Relaxed point defects in CoSi2 (Fm-3m)

Each is one defect in a periodic cell, named by the atoms that it adds and removes. Nearby atoms may have rearranged, and its site needn't be the most stable one. Unless it was free, the lattice is the bulk crystal's, which may come from another functional.

Cd in place of one Co atom (CdCo19Si40), relaxed in r2SCAN:
60
Lattice="-2.6575 5.315 7.9724 7.9724 5.315 2.6575 2.6575 5.315 -7.9724" pbc="T T T"
Si 4.132 6.788 -6.496
Si 1.33 3.991 -3.965
Si 1.33 6.639 -3.965
Si 3.986 6.646 -3.954
Si 6.611 9.299 -3.987
Si 9.153 9.157 -3.84
Co 2.655 5.315 -2.66
Co 5.315 7.972 -2.657
Co 7.958 10.63 -2.649
Si 1.477 9.157 -1.475
Si 6.644 6.646 -1.361
Si 1.33 4.01 -1.325
Si 3.987 3.992 -1.336
Si 1.33 6.62 -1.325
Si 3.987 6.638 -1.336
Si 4.019 9.299 -1.328
Si 6.636 9.307 -1.33
Si 6.636 11.953 -1.33
Cd 0 0 0
Co 2.668 2.668 -0.002
Co 0 5.315 0
Co 5.307 5.315 -0.014
Co 2.668 7.962 -0.002
Co 7.971 7.983 -0.01
Co 5.313 10.63 0.003
Co 7.971 13.277 -0.01
Si 6.498 6.788 1.181
Si 1.325 4.01 1.33
Si 3.965 3.991 1.33
Si 1.325 6.62 1.33
Si 3.965 6.639 1.33
Si 4.008 9.306 1.327
Si 6.648 9.325 1.328
Si 6.648 11.935 1.328
Si 4.008 11.954 1.327
Si 1.475 9.157 1.477
Co 0.002 2.668 2.668
Co 2.66 5.315 2.655
Co 0.002 7.962 2.668
Co 5.305 7.983 2.659
Co 2.666 10.63 2.672
Co 5.305 13.277 2.659
Si 1.336 3.992 3.987
Si 1.336 6.638 3.987
Si 3.954 6.646 3.986
Si 1.328 9.299 4.019
Si 3.985 9.307 3.993
Si 6.643 9.325 3.982
Si 6.643 11.935 3.982
Si 3.985 11.953 3.993
Si 6.496 6.788 4.132
Co 0.014 5.315 5.307
Co 2.657 7.972 5.315
Co 5.318 10.63 5.317
Si -1.181 6.788 6.498
Si 1.361 6.646 6.644
Si 3.987 9.299 6.611
Si 6.642 9.306 6.622
Si 6.642 11.954 6.622
Si 3.84 9.157 9.153

Cd in place of one Si atom (CdCo20Si39), relaxed in r2SCAN:
60
Lattice="-2.6575 5.315 7.9724 7.9724 5.315 2.6575 2.6575 5.315 -7.9724" pbc="T T T"
Cd 3.986 6.644 -6.644
Si 6.644 9.307 -3.98
Si 9.293 9.286 -3.974
Si 3.987 6.647 -3.928
Co 2.643 5.312 -2.667
Co 5.324 7.979 -2.658
Co 7.973 10.623 -2.649
Si 4.016 4.013 -1.372
Si 1.317 4.002 -1.337
Si 1.325 6.642 -1.333
Si 3.984 6.644 -1.339
Si 6.644 6.652 -1.329
Si 1.336 9.282 -1.339
Si 3.992 9.295 -1.329
Si 6.644 9.301 -1.329
Si 9.295 9.295 -1.328
Si 6.644 11.95 -1.329
Si 9.284 11.962 -1.318
Co 2.739 2.744 -0.078
Co 5.309 5.321 -0.017
Co 2.664 7.958 -0.012
Co 7.964 7.979 0
Co 5.315 10.623 -0.009
Co 7.956 13.281 0.006
Si 1.329 4.049 1.329
Si 3.996 4.006 1.336
Si 1.329 6.644 1.329
Si 3.991 6.645 1.325
Si 6.633 6.641 1.311
Si 1.329 9.238 1.329
Si 3.994 9.286 1.317
Si 6.643 9.307 1.323
Si 4.044 11.955 1.328
Si 6.634 11.958 1.331
Co 5.324 7.976 2.643
Co -0.082 2.744 2.735
Co 2.67 5.329 2.664
Co -0.006 7.958 2.67
Co 2.735 10.544 2.739
Co 7.96 10.644 2.651
Co 5.306 13.291 2.672
Si 1.341 4.002 3.994
Si -1.327 6.644 3.996
Si 1.333 6.642 3.991
Si 3.996 6.644 3.984
Si 6.586 6.64 3.987
Si 1.321 9.282 3.996
Si 4.03 9.274 4.016
Si 6.634 9.321 3.979
Si 3.997 11.956 4.004
Si 6.639 11.96 3.99
Co 0.015 5.312 5.324
Co 2.674 7.966 5.309
Co 5.321 10.636 5.332
Si -1.329 6.647 6.586
Si 1.346 6.647 6.633
Si 3.986 9.301 6.644
Si 6.614 9.328 6.687
Si 3.942 9.274 9.271
Co 5.237 10.544 10.548
